Relaxed crystal structures

BiRuO4 (P21/c), relaxed in r2SCAN:
{"group": "P2_1/c", "cell": {"a": 7.479, "b": 5.468, "c": 7.553, "beta": 101.46}, "sites": [["Bi", "4e", 0.164, 0.218, 0.3905], ["Ru", "4e", 0.3352, 0.7345, 0.2031], ["O", "4e", 0.1096, 0.5298, 0.1791], ["O", "4e", 0.1789, 0.0026, 0.134], ["O", "4e", 0.3295, 0.6565, 0.9502], ["O", "4e", 0.4431, 0.0879, 0.7874]]}

Bi14CrO24 (P1), relaxed in r2SCAN:
{"group": "P1", "cell": {"a": 8.727, "b": 8.737, "c": 10.512, "alpha": 65.93, "beta": 65.79, "gamma": 89.85}, "sites": [["Bi", "1a", 0, 0, 0], ["Bi", "1a", 0.0268, 0.4909, 0.6624], ["Bi", "1a", 0.1129, 0.9321, 0.3518], ["Bi", "1a", 0.1961, 0.4048, 0.9969], ["Bi", "1a", 0.2491, 0.8374, 0.661], ["Bi", "1a", 0.3343, 0.3363, 0.3271], ["Bi", "1a", 0.4037, 0.8053, 0.0042], ["Bi", "1a", 0.5312, 0.7465, 0.3216], ["Bi", "1a", 0.5959, 0.2126, 0.9999], ["Bi", "1a", 0.6745, 0.7091, 0.6698], ["Bi", "1a", 0.7403, 0.1459, 0.3266], ["Bi", "1a", 0.812, 0.6199, 0.9807], ["Bi", "1a", 0.8982, 0.0581, 0.6679], ["Bi", "1a", 0.9352, 0.5518, 0.3216], ["Cr", "1a", 0.4774, 0.3002, 0.6322], ["O", "1a", 0.0051, 0.8765, 0.8231], ["O", "1a", 0.0723, 0.5809, 0.8171], ["O", "1a", 0.0846, 0.3956, 0.422], ["O", "1a", 0.1341, 0.7665, 0.1738], ["O", "1a", 0.1591, 0.0324, 0.5104], ["O", "1a", 0.2269, 0.732, 0.508], ["O", "1a", 0.2751, 0.2239, 0.6929], ["O", "1a", 0.2875, 0.2719, 0.1718], ["O", "1a", 0.354, 0.6454, 0.9063], ["O", "1a", 0.4695, 0.9435, 0.1634], ["O", "1a", 0.4645, 0.6056, 0.1596], ["O", "1a", 0.4917, 0.4487, 0.6885], ["O", "1a", 0.5697, 0.3877, 0.4401], ["O", "1a", 0.581, 0.9039, 0.4208], ["O", "1a", 0.5753, 0.1469, 0.696], ["O", "1a", 0.6414, 0.2735, 0.1548], ["O", "1a", 0.7047, 0.8145, 0.8258], ["O", "1a", 0.7677, 0.5126, 0.8194], ["O", "1a", 0.7992, 0.7834, 0.1487], ["O", "1a", 0.8462, 0.1557, 0.9062], ["O", "1a", 0.8606, 0.9721, 0.5093], ["O", "1a", 0.9225, 0.6707, 0.5087], ["O", "1a", 0.9561, 0.0885, 0.18], ["O", "1a", 0.9805, 0.4598, 0.1453]]}

Bi2NiO6 (P42/mnm), relaxed in HSE06:
{"group": "P4_2/mnm", "cell": {"a": 4.819, "c": 9.641}, "sites": [["Bi", "4e", 0, 0, 0.3327], ["Ni", "2a", 0, 0, 0], ["O", "4f", 0.3035, 0.3035, 0], ["O", "8j", 0.3081, 0.3081, 0.3349]]}

BiMn2O5 (Pbam), relaxed in r2SCAN:
{"group": "Pbam", "cell": {"a": 7.537, "b": 8.551, "c": 5.734}, "sites": [["Bi", "4g", 0.1572, 0.3335, 0], ["Mn", "4e", 0, 0, 0.2603], ["Mn", "4h", 0.0944, 0.6489, 0.5], ["O", "4f", 0, 0.5, 0.2853], ["O", "4g", 0.1541, 0.0546, 0], ["O", "4h", 0.1452, 0.0726, 0.5], ["O", "8i", 0.1112, 0.7999, 0.2543]]}

Bi6NpO12 (R-3), relaxed in r2SCAN:
{"group": "R-3", "cell": {"a": 10.58, "c": 9.567}, "sites": [["Bi", "18f", 0.0444, 0.2346, 0.6563], ["Np", "3a", 0, 0, 0], ["O", "18f", 0.0389, 0.1771, 0.8779], ["O", "18f", 0.0376, 0.1961, 0.385]]}
